Relaxed structures from a DFT study of gaseous POCl2; name: dichlorooxophosphorus

They can include metastable forms and fragments. An ion may have rearranged or come apart. Learned potentials proposed many of the starting structures.

The neutral form of POCl2 (2 Cl, 1 O and 1 P atoms, doublet), relaxed in ωB97X-D3(BJ):
4
pbc="F F F"
P 0.042 -0.462 0.028
O -0.966 -0.799 -0.982
Cl -0.655 0.595 1.604
Cl 1.579 0.665 -0.649

The cation of POCl2 (2 Cl, 1 O and 1 P atoms, charge +1, singlet), relaxed in ωB97X-D3(BJ):
4
pbc="F F F"
P -0.1 -0.101 -0.101
O -0.917 -0.936 -0.931
Cl -0.607 0.501 1.633
Cl 1.624 0.536 -0.601

The anion of POCl2 (2 Cl, 1 O and 1 P atoms, charge -1, singlet), relaxed in ωB97X-D3(BJ):
4
pbc="F F F"
P 0.065 -0.691 0.051
O -0.984 -0.72 -0.993
Cl -0.696 0.682 1.632
Cl 1.614 0.728 -0.69
